Relaxed structures: Fm-3m ScAs(100) on P42/nmc Zn3P2(100)

6 cells of ScAs(100) on 1 of Zn3P2(100), with [011] along [010]; the film is strained by +3.4% and −2.6% in the plane and +0.0% along its normal. The learned potential PET-MAD placed the film on the substrate, for up to three pairs of terminations. DFT then relaxed up to 6 Å on each side of the interface, with the rest of the substrate held and the rest of the film rigid, and the same atoms of each slab alone.

The interface (30 As, 48 P, 30 Sc and 72 Zn atoms), relaxed in r2SCAN+rVV10:
180
Lattice="7.9961 0 0 0 11.3062 0 0 0 50.4" pbc="T T F"
P 3.99 2.56 7.349
P 0.003 3.18 7.395
P 0 8.482 7.447
P 4 8.448 7.465
Zn 1.988 7.54 7.875
Zn 6.008 7.536 7.875
Zn 2.529 4.128 8.145
Zn 5.471 4.112 8.149
Zn 1.491 1.637 8.183
Zn 6.547 1.628 8.204
Zn 3.995 10.134 8.989
Zn 0.003 10.111 9.054
Zn 4.008 1.658 9.565
Zn 0.01 4.201 9.595
P 5.988 5.747 9.635
P 2.014 5.752 9.641
P 2.012 11.27 9.642
P 5.982 11.266 9.644
Zn 0.001 7.161 9.653
Zn 4.002 7.196 9.702
Zn 1.729 1.329 11.622
Zn 6.274 1.325 11.623
P 3.996 2.827 11.572
P 7.995 2.925 11.564
Zn 2.301 4.459 11.619
Zn 5.705 4.453 11.617
P 0.005 8.497 11.6
P 4.004 8.492 11.648
Zn 2.005 9.634 11.656
Zn 6.003 9.634 11.659
Zn 3.998 6.86 13.334
Zn 0 6.96 13.336
P 2.03 0 13.565
P 5.967 0 13.565
Zn 3.998 1.656 13.57
Zn 0 3.997 13.621
P 1.969 5.653 13.626
P 6.028 5.653 13.626
Zn 3.998 9.999 13.855
Zn 0 10.1 13.857
Zn 1.738 1.206 15.595
Zn 6.259 1.206 15.595
P 0 2.788 15.595
P 3.998 2.774 15.595
Zn 2.259 4.346 15.595
Zn 5.737 4.346 15.595
Zn 1.973 7.309 15.595
Zn 6.023 7.309 15.595
P 3.998 8.427 15.595
P 0 8.518 15.595
Zn 3.998 9.999 17.334
Zn 0 10.1 17.332
P 2.03 0 17.624
P 5.967 0 17.624
Zn 3.998 1.656 17.62
Zn 0 3.997 17.568
P 1.969 5.653 17.563
P 6.028 5.653 17.563
Zn 3.998 6.86 17.855
Zn 0 6.96 17.853
Zn 1.739 1.307 19.593
Zn 6.257 1.307 19.593
P 0 2.879 19.593
P 3.998 2.865 19.593
Zn 2.261 4.447 19.593
Zn 5.736 4.447 19.593
P 3.998 8.441 19.593
P 0 8.532 19.593
Zn 2.025 9.65 19.593
Zn 5.971 9.65 19.593
Zn 3.998 6.86 21.33
Zn 0 6.96 21.332
P 2.03 0 21.561
P 5.967 0 21.561
Zn 3.998 1.656 21.566
Zn 0 3.997 21.618
P 1.969 5.653 21.622
P 6.028 5.653 21.622
Zn 3.998 9.999 21.851
Zn 0 10.1 21.853
Zn 1.738 1.206 23.591
Zn 6.259 1.206 23.591
P 0 2.788 23.591
P 3.998 2.774 23.591
Zn 2.259 4.346 23.591
Zn 5.737 4.346 23.591
Zn 1.973 7.309 23.591
Zn 6.023 7.309 23.591
P 3.998 8.427 23.591
P 0 8.518 23.591
Zn 3.996 9.99 25.283
Zn 7.994 10.001 25.411
P 1.958 5.741 25.523
P 6.034 5.74 25.523
Zn 3.997 1.567 25.577
Zn 0 4.077 25.557
P 2.025 11.222 25.565
P 5.968 11.222 25.564
Zn 7.994 7.059 25.941
Zn 3.997 6.853 26.053
Zn 1.798 1.421 27.338
Zn 6.195 1.42 27.338
P 3.995 2.893 27.51
P 7.994 2.862 27.549
Zn 2.222 4.413 27.454
Zn 5.774 4.409 27.453
P 7.993 8.631 27.733
Zn 2.066 9.673 27.748
Zn 5.924 9.672 27.75
P 3.995 8.339 27.933
Zn 7.992 6.81 29.204
P 2.115 0.307 29.377
P 5.873 0.308 29.377
P 1.88 5.454 29.472
P 6.108 5.454 29.472
Zn 3.994 1.961 29.632
Zn 3.994 6.527 29.593
Zn 7.993 3.849 29.668
Zn 3.994 10.174 29.696
Zn 7.992 10.895 29.881
As 7.992 2.754 31.937
As 3.994 2.796 31.95
Sc 1.989 4.722 32.019
Sc 5.999 4.722 32.018
Sc 2.008 0.85 32.051
Sc 5.979 0.85 32.051
As 3.994 6.622 32.191
As 7.992 6.614 32.186
As 3.994 10.221 32.181
As 7.992 10.226 32.215
Sc 1.983 8.391 32.34
Sc 6.004 8.391 32.34
As 1.995 0.908 34.822
As 5.992 0.908 34.822
Sc 3.994 2.772 34.824
Sc 7.992 2.8 34.805
As 2 4.647 34.828
As 5.987 4.647 34.827
Sc 3.994 6.514 34.894
Sc 7.992 6.522 34.892
As 1.995 8.436 34.935
As 5.992 8.436 34.935
Sc 3.994 10.332 34.904
Sc 7.992 10.351 34.911
Sc 1.995 0.894 37.599
Sc 5.993 0.894 37.599
As 3.994 2.779 37.599
As 7.992 2.779 37.599
Sc 1.995 4.663 37.599
Sc 5.993 4.663 37.599
As 3.994 6.548 37.599
As 7.992 6.548 37.599
Sc 1.995 8.432 37.599
Sc 5.993 8.432 37.599
As 3.994 10.316 37.599
As 7.992 10.316 37.599
As 1.993 0.896 40.311
As 5.992 0.896 40.311
Sc 3.995 2.782 40.334
Sc 7.993 2.782 40.334
As 1.993 4.665 40.311
As 5.992 4.665 40.311
Sc 3.995 6.551 40.334
Sc 7.993 6.551 40.334
As 1.993 8.433 40.311
As 5.992 8.433 40.311
Sc 3.995 10.319 40.334
Sc 7.993 10.319 40.334
Sc 1.993 0.9 42.945
Sc 5.991 0.9 42.945
Sc 1.993 4.668 42.945
Sc 5.991 4.668 42.945
Sc 1.993 8.437 42.945
Sc 5.991 8.437 42.945
As 3.996 2.781 43.128
As 7.994 2.781 43.128
As 3.996 6.55 43.128
As 7.994 6.55 43.128
As 3.996 10.318 43.128
As 7.994 10.318 43.128

The slab of P42/nmc Zn3P2(100) alone (48 P and 72 Zn atoms), relaxed in r2SCAN+rVV10:
120
Lattice="7.9961 0 0 0 11.3062 0 0 0 35.84" pbc="T T F"
P 3.99 2.56 6.752
P 0.003 3.18 6.799
P 4 8.448 6.868
P 0 8.482 6.85
Zn 1.988 7.54 7.278
Zn 6.008 7.536 7.278
Zn 2.529 4.128 7.549
Zn 1.491 1.637 7.586
Zn 6.547 1.628 7.608
Zn 5.471 4.112 7.553
Zn 3.995 10.134 8.393
Zn 0.003 10.111 8.457
Zn 4.008 1.658 8.969
Zn 0.01 4.201 8.999
P 5.988 5.747 9.039
P 2.014 5.752 9.044
P 2.012 11.27 9.046
P 5.982 11.266 9.048
Zn 0.001 7.161 9.057
Zn 4.002 7.196 9.106
Zn 1.729 1.329 11.025
Zn 6.274 1.325 11.026
P 3.996 2.827 10.975
P 7.995 2.925 10.968
Zn 2.301 4.459 11.023
Zn 5.705 4.453 11.021
P 0.005 8.497 11.004
P 4.004 8.492 11.051
Zn 2.005 9.634 11.059
Zn 6.003 9.634 11.063
Zn 3.998 6.86 12.738
Zn 0 6.96 12.739
P 2.03 0 12.969
P 5.967 0 12.969
Zn 3.998 1.656 12.973
Zn 0 3.997 13.025
P 1.969 5.653 13.03
P 6.028 5.653 13.03
Zn 3.998 9.999 13.259
Zn 0 10.1 13.261
Zn 1.738 1.206 14.998
Zn 6.259 1.206 14.998
P 0 2.788 14.998
P 3.998 2.774 14.998
Zn 2.259 4.346 14.998
Zn 5.737 4.346 14.998
Zn 1.973 7.309 14.998
Zn 6.023 7.309 14.998
P 3.998 8.427 14.998
P 0 8.518 14.998
Zn 3.998 9.999 16.737
Zn 0 10.1 16.736
P 2.03 0 17.028
P 5.967 0 17.028
Zn 3.998 1.656 17.023
Zn 0 3.997 16.971
P 1.969 5.653 16.967
P 6.028 5.653 16.967
Zn 3.998 6.86 17.259
Zn 0 6.96 17.257
Zn 1.739 1.307 18.996
Zn 6.257 1.307 18.996
P 0 2.879 18.996
P 3.998 2.865 18.996
Zn 2.261 4.447 18.996
Zn 5.736 4.447 18.996
P 3.998 8.441 18.996
P 0 8.532 18.996
Zn 2.025 9.65 18.996
Zn 5.971 9.65 18.996
Zn 3.998 6.86 20.734
Zn 0 6.96 20.735
P 2.03 0 20.965
P 5.967 0 20.965
Zn 3.998 1.656 20.969
Zn 0 3.997 21.021
P 1.969 5.653 21.026
P 6.028 5.653 21.026
Zn 3.998 9.999 21.255
Zn 0 10.1 21.257
Zn 1.738 1.206 22.994
Zn 6.259 1.206 22.994
P 0 2.788 22.994
P 3.998 2.774 22.994
Zn 2.259 4.346 22.994
Zn 5.737 4.346 22.994
Zn 1.973 7.309 22.994
Zn 6.023 7.309 22.994
P 3.998 8.427 22.994
P 0 8.518 22.994
Zn 3.997 10.011 24.681
Zn 7.994 10.116 24.742
P 2.056 0.009 24.998
P 5.936 0.01 24.997
P 1.911 5.639 24.953
P 6.084 5.638 24.953
Zn 3.994 1.713 25.05
Zn 0.001 3.885 25.062
Zn 3.998 6.711 25.22
Zn -0.001 7.045 25.215
Zn 2.11 9.66 26.904
Zn 5.885 9.664 26.905
Zn 1.832 1.306 26.976
Zn 6.158 1.311 26.973
P 3.995 2.975 27.024
P 3.998 8.257 27.02
P 7.995 8.7 26.974
P 7.995 2.736 27.11
Zn 2.226 4.602 27.095
Zn 5.764 4.602 27.095
Zn 7.993 6.933 28.442
Zn 3.995 1.463 28.743
Zn 3.995 6.395 28.675
Zn 7.995 10.666 28.706
Zn 3.998 9.861 28.763
Zn 7.993 4.21 28.905
P 5.82 11.271 29.049
P 1.833 5.689 29.134
P 6.156 5.689 29.134
P 2.174 11.269 29.052

The strained slab of Fm-3m ScAs(100) alone (30 As and 30 Sc atoms), relaxed in r2SCAN+rVV10:
60
Lattice="7.9961 0 0 0 11.3062 0 0 0 25.6" pbc="T T F"
As 3.993 2.806 7.272
As 7.991 2.806 7.272
As 3.993 6.576 7.272
As 7.991 6.575 7.272
As 3.993 10.344 7.271
As 7.991 10.344 7.272
Sc 1.991 0.926 7.454
Sc 5.988 0.925 7.454
Sc 1.989 4.694 7.455
Sc 5.988 4.694 7.454
Sc 1.992 8.463 7.455
Sc 5.99 8.463 7.454
As 1.992 0.922 10.089
As 5.99 0.922 10.089
Sc 3.991 2.807 10.063
Sc 7.989 2.807 10.062
As 1.992 4.691 10.089
As 5.99 4.691 10.089
Sc 3.991 6.576 10.062
Sc 7.989 6.576 10.064
As 1.992 8.459 10.089
As 5.99 8.459 10.089
Sc 3.991 10.344 10.063
Sc 7.989 10.345 10.062
Sc 1.994 0.92 12.8
Sc 5.992 0.92 12.8
As 3.993 2.805 12.8
As 7.991 2.805 12.8
Sc 1.994 4.689 12.8
Sc 5.992 4.689 12.8
As 3.993 6.573 12.8
As 7.991 6.573 12.8
Sc 1.994 8.458 12.8
Sc 5.992 8.458 12.8
As 3.993 10.342 12.8
As 7.991 10.342 12.8
As 1.993 0.922 15.512
As 5.991 0.922 15.512
Sc 3.994 2.808 15.536
Sc 7.992 2.808 15.536
As 1.993 4.691 15.512
As 5.991 4.691 15.512
Sc 3.994 6.577 15.536
Sc 7.992 6.577 15.536
As 1.993 8.459 15.512
As 5.991 8.459 15.512
Sc 3.994 10.345 15.536
Sc 7.992 10.345 15.536
Sc 1.993 0.926 18.146
Sc 5.991 0.926 18.146
Sc 1.993 4.694 18.146
Sc 5.991 4.694 18.146
Sc 1.993 8.463 18.146
Sc 5.991 8.463 18.146
As 3.995 2.807 18.329
As 7.993 2.807 18.329
As 3.995 6.575 18.329
As 7.993 6.575 18.329
As 3.995 10.344 18.329
As 7.993 10.344 18.329

The interface (30 As, 48 P, 30 Sc and 72 Zn atoms), relaxed in r2SCAN+rVV10:
180
Lattice="7.9961 0 0 0 11.3062 0 0 0 50.4" pbc="T T F"
P 1.839 5.68 7.453
P 6.174 5.688 7.459
Zn 0.004 4.202 7.613
P 2.176 11.277 7.553
P 5.828 11.275 7.554
Zn 4.002 1.472 7.839
Zn 4 9.873 7.829
Zn 4.003 6.363 7.852
Zn 0.003 10.644 7.88
Zn 0.013 6.938 8.121
P 0.004 2.759 9.438
P 4.003 2.999 9.547
Zn 2.233 4.597 9.486
Zn 5.778 4.595 9.486
P 4.011 8.226 9.51
Zn 1.818 1.324 9.593
Zn 6.189 1.324 9.593
P 0.014 8.713 9.578
Zn 2.134 9.66 9.703
Zn 5.886 9.661 9.691
Zn 4.002 6.705 11.336
Zn 0.003 7.058 11.358
Zn 4.005 1.707 11.503
Zn 0.009 3.899 11.493
P 2.069 0.017 11.553
P 5.94 0.014 11.551
P 1.908 5.642 11.612
P 6.093 5.642 11.612
Zn 0.008 10.118 11.806
Zn 4.006 10.014 11.876
Zn 1.738 1.206 13.556
Zn 6.259 1.206 13.556
P 0 2.788 13.556
P 3.998 2.774 13.556
Zn 2.259 4.346 13.556
Zn 5.737 4.346 13.556
Zn 1.973 7.309 13.556
Zn 6.023 7.309 13.556
P 3.998 8.427 13.556
P 0 8.518 13.556
Zn 3.998 9.999 15.296
Zn 0 10.1 15.294
Zn 0 3.997 15.53
P 1.969 5.653 15.525
P 6.028 5.653 15.525
P 2.03 0 15.586
P 5.967 0 15.586
Zn 3.998 1.656 15.582
Zn 3.998 6.86 15.817
Zn 0 6.96 15.815
Zn 1.739 1.307 17.555
Zn 6.257 1.307 17.555
P 0 2.879 17.555
P 3.998 2.865 17.555
Zn 2.261 4.447 17.555
Zn 5.736 4.447 17.555
P 3.998 8.441 17.555
P 0 8.532 17.555
Zn 2.025 9.65 17.555
Zn 5.971 9.65 17.555
Zn 3.998 6.86 19.292
Zn 0 6.96 19.294
P 2.03 0 19.523
P 5.967 0 19.523
Zn 3.998 1.656 19.528
Zn 0 3.997 19.579
P 1.969 5.653 19.584
P 6.028 5.653 19.584
Zn 3.998 9.999 19.813
Zn 0 10.1 19.815
Zn 1.738 1.206 21.553
Zn 6.259 1.206 21.553
P 0 2.788 21.553
P 3.998 2.774 21.553
Zn 2.259 4.346 21.553
Zn 5.737 4.346 21.553
Zn 1.973 7.309 21.553
Zn 6.023 7.309 21.553
P 3.998 8.427 21.553
P 0 8.518 21.553
Zn 3.998 9.999 23.292
Zn 0 10.1 23.29
Zn 0 3.997 23.526
P 1.969 5.653 23.521
P 6.028 5.653 23.521
P 2.03 0 23.582
P 5.967 0 23.582
Zn 3.998 1.656 23.578
Zn 3.998 6.86 23.813
Zn 0 6.96 23.811
Zn 1.749 1.452 25.45
Zn 6.242 1.454 25.45
P 3.996 3.028 25.448
P 7.994 2.979 25.55
Zn 2.02 9.558 25.522
Zn 5.971 9.558 25.522
P 3.996 8.324 25.586
P 7.994 8.408 25.605
Zn 2.222 4.577 25.658
Zn 5.767 4.578 25.658
P 2.031 0.078 27.322
P 5.957 0.08 27.321
Zn 3.993 1.639 27.251
Zn 3.994 10.108 27.478
Zn 7.992 10.248 27.479
Zn 7.992 4.048 27.602
Zn 3.994 6.93 27.557
Zn 7.992 7.03 27.58
P 1.969 5.612 27.852
P 6.019 5.612 27.852
P 3.993 8.746 29.292
P 7.991 8.875 29.301
P 3.991 2.473 29.382
P 7.989 2.488 29.374
Zn 1.894 0.983 29.491
Zn 6.087 0.984 29.491
Zn 2.132 3.964 29.548
Zn 5.849 3.965 29.547
Zn 1.96 7.682 29.529
Zn 6.026 7.684 29.53
As 1.989 0.021 31.807
As 5.993 0.021 31.807
Sc 7.989 1.992 31.922
Sc 3.991 9.395 31.859
Sc 7.989 9.408 31.878
Sc 3.991 1.928 31.95
As 2.006 3.895 32.058
As 5.975 3.895 32.058
As 1.984 7.491 32.062
As 5.997 7.491 32.062
Sc 3.99 5.702 32.226
Sc 7.988 5.698 32.217
Sc 1.988 0.069 34.679
Sc 5.992 0.069 34.679
As 3.99 1.934 34.716
As 7.988 1.943 34.711
As 3.99 9.502 34.68
As 7.988 9.502 34.69
Sc 1.989 3.807 34.773
Sc 5.99 3.807 34.773
As 3.99 5.718 34.812
As 7.988 5.716 34.806
Sc 1.991 7.633 34.769
Sc 5.988 7.634 34.769
As 1.99 0.068 37.471
As 5.988 0.068 37.471
Sc 3.989 1.952 37.471
Sc 7.987 1.952 37.471
As 1.99 3.836 37.471
As 5.988 3.836 37.471
Sc 3.989 5.721 37.471
Sc 7.987 5.721 37.471
As 1.99 7.605 37.471
As 5.988 7.605 37.471
Sc 3.989 9.489 37.471
Sc 7.987 9.489 37.471
Sc 1.991 0.071 40.206
Sc 5.989 0.071 40.206
As 3.988 1.954 40.183
As 7.986 1.954 40.183
Sc 1.991 3.84 40.206
Sc 5.989 3.84 40.206
As 3.988 5.722 40.183
As 7.986 5.722 40.183
Sc 1.991 7.608 40.206
Sc 5.989 7.608 40.206
As 3.988 9.491 40.183
As 7.986 9.491 40.183
Sc 3.988 1.957 42.818
Sc 7.986 1.957 42.818
Sc 3.988 5.726 42.818
Sc 7.986 5.726 42.818
Sc 3.988 9.495 42.818
Sc 7.986 9.495 42.818
As 1.992 0.07 43
As 5.99 0.07 43
As 1.992 3.839 43
As 5.99 3.839 43
As 1.992 7.607 43
As 5.99 7.607 43

The slab of P42/nmc Zn3P2(100) alone (48 P and 72 Zn atoms), relaxed in r2SCAN+rVV10:
120
Lattice="7.9961 0 0 0 11.3062 0 0 0 35.84" pbc="T T F"
P 1.839 5.68 6.74
P 6.174 5.688 6.746
P 2.176 11.277 6.84
P 5.828 11.275 6.841
Zn 0.004 4.202 6.9
Zn 4.002 1.472 7.126
Zn 4.003 6.363 7.139
Zn 4 9.873 7.117
Zn 0.003 10.644 7.167
Zn 0.013 6.938 7.408
P 0.004 2.759 8.725
P 4.003 2.999 8.834
Zn 2.233 4.597 8.773
Zn 5.778 4.595 8.773
P 4.011 8.226 8.797
Zn 1.818 1.324 8.88
Zn 6.189 1.324 8.88
P 0.014 8.713 8.865
Zn 2.134 9.66 8.99
Zn 5.886 9.661 8.978
Zn 4.002 6.705 10.623
Zn 0.003 7.058 10.645
P 2.069 0.017 10.84
P 5.94 0.014 10.838
Zn 4.005 1.707 10.79
Zn 0.009 3.899 10.78
P 1.908 5.642 10.899
P 6.093 5.642 10.899
Zn 0.008 10.118 11.093
Zn 4.006 10.014 11.163
Zn 1.738 1.206 12.844
Zn 6.259 1.206 12.844
P 0 2.788 12.844
P 3.998 2.774 12.844
Zn 2.259 4.346 12.844
Zn 5.737 4.346 12.844
Zn 1.973 7.309 12.844
Zn 6.023 7.309 12.844
P 3.998 8.427 12.844
P 0 8.518 12.844
Zn 3.998 9.999 14.583
Zn 0 10.1 14.581
Zn 0 3.997 14.817
P 1.969 5.653 14.812
P 6.028 5.653 14.812
P 2.03 0 14.873
P 5.967 0 14.873
Zn 3.998 1.656 14.869
Zn 3.998 6.86 15.104
Zn 0 6.96 15.102
Zn 1.739 1.307 16.842
Zn 6.257 1.307 16.842
P 0 2.879 16.842
P 3.998 2.865 16.842
Zn 2.261 4.447 16.842
Zn 5.736 4.447 16.842
P 3.998 8.441 16.842
P 0 8.532 16.842
Zn 2.025 9.65 16.842
Zn 5.971 9.65 16.842
Zn 3.998 6.86 18.579
Zn 0 6.96 18.581
P 2.03 0 18.81
P 5.967 0 18.81
Zn 3.998 1.656 18.815
Zn 0 3.997 18.866
P 1.969 5.653 18.871
P 6.028 5.653 18.871
Zn 3.998 9.999 19.1
Zn 0 10.1 19.102
Zn 1.738 1.206 20.84
Zn 6.259 1.206 20.84
P 0 2.788 20.84
P 3.998 2.774 20.84
Zn 2.259 4.346 20.84
Zn 5.737 4.346 20.84
Zn 1.973 7.309 20.84
Zn 6.023 7.309 20.84
P 3.998 8.427 20.84
P 0 8.518 20.84
Zn 3.998 9.999 22.579
Zn 0 10.1 22.577
Zn 0 3.997 22.813
P 1.969 5.653 22.808
P 6.028 5.653 22.808
P 2.03 0 22.869
P 5.967 0 22.869
Zn 3.998 1.656 22.865
Zn 3.998 6.86 23.1
Zn 0 6.96 23.099
Zn 1.736 1.318 24.832
Zn 6.267 1.316 24.804
Zn 2.324 4.46 24.795
Zn 5.707 4.451 24.824
P 4.009 8.49 24.783
Zn 2.01 9.643 24.817
Zn 6.015 9.621 24.782
P 3.993 2.814 24.876
P 7.988 2.912 24.877
P 0.015 8.477 24.853
P 1.992 5.779 26.737
Zn 3.995 7.213 26.742
Zn 7.907 7.11 26.797
P 5.907 11.223 26.778
P 1.921 0.038 26.868
Zn 4.098 1.677 26.904
Zn 0.062 4.186 26.856
P 5.916 5.649 26.87
Zn 7.977 10.067 27.368
Zn 3.876 10.187 27.529
Zn 6.863 1.444 28.115
Zn 2.797 4.298 28.206
Zn 1.705 1.782 28.42
Zn 5.686 3.943 28.432
Zn 1.933 7.543 28.558
Zn 5.945 7.497 28.568
P 3.946 8.435 28.984
P 7.929 8.458 29.001
P 3.913 2.573 29.118
P 7.933 3.172 29.055

The interface (30 As, 48 P, 30 Sc and 72 Zn atoms), relaxed in r2SCAN+rVV10:
180
Lattice="7.9961 0 0 0 11.3062 0 0 0 50.4" pbc="T T F"
P 1.868 5.682 6.52
P 6.143 5.693 6.523
Zn 0.001 4.267 6.65
Zn 4.002 6.515 6.832
Zn 0.012 6.919 7.198
P 0 2.755 8.401
P 4.002 2.763 8.396
P 4.002 8.327 8.411
Zn 2.422 4.658 8.525
Zn 5.589 4.655 8.521
P 0.006 8.652 8.674
Zn 1.945 1.69 8.884
Zn 6.054 1.685 8.878
Zn 2.117 9.416 8.996
Zn 5.89 9.411 8.991
Zn 4.002 6.843 10.246
Zn 0.002 6.969 10.338
P 2.046 0.014 10.522
P 5.97 0.012 10.518
Zn 0.009 3.934 10.494
Zn 4.006 1.81 10.557
P 1.957 5.619 10.654
P 6.043 5.62 10.653
Zn 0.01 10.103 10.862
Zn 4.009 10.144 11.048
Zn 1.738 1.206 12.595
Zn 6.259 1.206 12.595
P 0 2.788 12.595
P 3.998 2.774 12.595
Zn 2.259 4.346 12.595
Zn 5.737 4.346 12.595
Zn 1.973 7.309 12.595
Zn 6.023 7.309 12.595
P 3.998 8.427 12.595
P 0 8.518 12.595
Zn 3.998 9.999 14.334
Zn 0 10.1 14.333
P 2.03 0 14.625
P 5.967 0 14.625
Zn 3.998 1.656 14.62
Zn 0 3.997 14.568
P 1.969 5.653 14.564
P 6.028 5.653 14.564
Zn 3.998 6.86 14.856
Zn 0 6.96 14.854
Zn 1.739 1.307 16.593
Zn 6.257 1.307 16.593
P 0 2.879 16.593
P 3.998 2.865 16.593
Zn 2.261 4.447 16.593
Zn 5.736 4.447 16.593
P 3.998 8.441 16.593
P 0 8.532 16.593
Zn 2.025 9.65 16.593
Zn 5.971 9.65 16.593
Zn 3.998 6.86 18.331
Zn 0 6.96 18.332
P 2.03 0 18.562
P 5.967 0 18.562
Zn 3.998 1.656 18.566
Zn 0 3.997 18.618
P 1.969 5.653 18.623
P 6.028 5.653 18.623
Zn 3.998 9.999 18.852
Zn 0 10.1 18.854
Zn 1.738 1.206 20.591
Zn 6.259 1.206 20.591
P 0 2.788 20.591
P 3.998 2.774 20.591
Zn 2.259 4.346 20.591
Zn 5.737 4.346 20.591
Zn 1.973 7.309 20.591
Zn 6.023 7.309 20.591
P 3.998 8.427 20.591
P 0 8.518 20.591
Zn 3.998 9.999 22.33
Zn 0 10.1 22.329
P 2.03 0 22.621
P 5.967 0 22.621
Zn 3.998 1.656 22.616
Zn 0 3.997 22.564
P 1.969 5.653 22.56
P 6.028 5.653 22.56
Zn 3.998 6.86 22.852
Zn 0 6.96 22.85
Zn 1.739 1.307 24.589
Zn 6.257 1.307 24.589
P 0 2.879 24.589
P 3.998 2.865 24.589
Zn 2.261 4.447 24.589
Zn 5.736 4.447 24.589
P 3.998 8.441 24.589
P 0 8.532 24.589
Zn 2.025 9.65 24.589
Zn 5.971 9.65 24.589
Zn 7.991 6.882 26.219
Zn 3.994 6.926 26.359
P 2.019 0.017 26.537
P 5.973 0.018 26.537
Zn 7.992 3.942 26.609
P 1.981 5.663 26.614
P 6.006 5.661 26.615
Zn 3.992 1.713 26.675
Zn 7.992 10.068 26.989
Zn 3.996 10.085 27.058
Zn 2.116 4.043 28.279
Zn 5.869 4.041 28.281
Zn 1.93 7.468 28.272
Zn 6.06 7.466 28.272
Zn 1.431 1.17 28.523
Zn 6.544 1.175 28.524
P 3.995 8.316 28.598
P 3.991 2.866 28.772
P 7.991 3.076 28.815
P 7.992 8.507 28.754
Zn 3.987 9.895 30.329
P 2.053 11.246 30.317
P 5.917 11.252 30.318
Zn 3.98 1.422 30.612
Zn 7.98 10.085 30.558
As 3.979 5.689 32.811
As 7.977 5.719 32.822
Sc 1.95 0.086 32.897
Sc 6.009 0.085 32.896
As 7.977 1.995 32.879
As 3.979 9.416 32.871
As 7.977 9.388 32.939
As 3.979 2.033 32.965
Sc 1.999 7.538 33.049
Sc 5.958 7.538 33.049
Sc 1.939 3.857 33.053
Sc 6.018 3.857 33.053
Sc 7.977 1.925 35.638
Sc 3.979 9.494 35.642
As 1.981 0.052 35.666
As 5.976 0.052 35.666
Sc 3.979 1.913 35.67
As 1.981 3.826 35.688
As 5.977 3.826 35.688
Sc 3.978 5.701 35.656
Sc 7.976 5.708 35.662
As 1.982 7.591 35.68
As 5.975 7.591 35.68
Sc 7.977 9.501 35.658
Sc 1.979 0.055 38.395
Sc 5.977 0.055 38.395
As 3.978 1.94 38.395
As 7.976 1.94 38.395
Sc 1.979 3.824 38.395
Sc 5.977 3.824 38.395
As 3.978 5.708 38.395
As 7.976 5.708 38.395
Sc 1.979 7.593 38.395
Sc 5.977 7.593 38.395
As 3.978 9.477 38.395
As 7.976 9.477 38.395
As 1.978 0.057 41.107
As 5.976 0.057 41.107
Sc 3.979 1.943 41.131
Sc 7.977 1.943 41.131
As 1.978 3.826 41.107
As 5.976 3.826 41.107
Sc 3.979 5.712 41.131
Sc 7.977 5.712 41.131
As 1.978 7.594 41.107
As 5.976 7.594 41.107
Sc 3.979 9.48 41.131
Sc 7.977 9.48 41.131
Sc 1.978 0.061 43.742
Sc 5.976 0.061 43.742
Sc 1.978 3.829 43.742
Sc 5.976 3.829 43.742
Sc 1.978 7.598 43.742
Sc 5.976 7.598 43.742
As 3.98 1.942 43.924
As 7.978 1.942 43.924
As 3.98 5.711 43.924
As 7.978 5.711 43.924
As 3.98 9.479 43.924
As 7.978 9.479 43.924
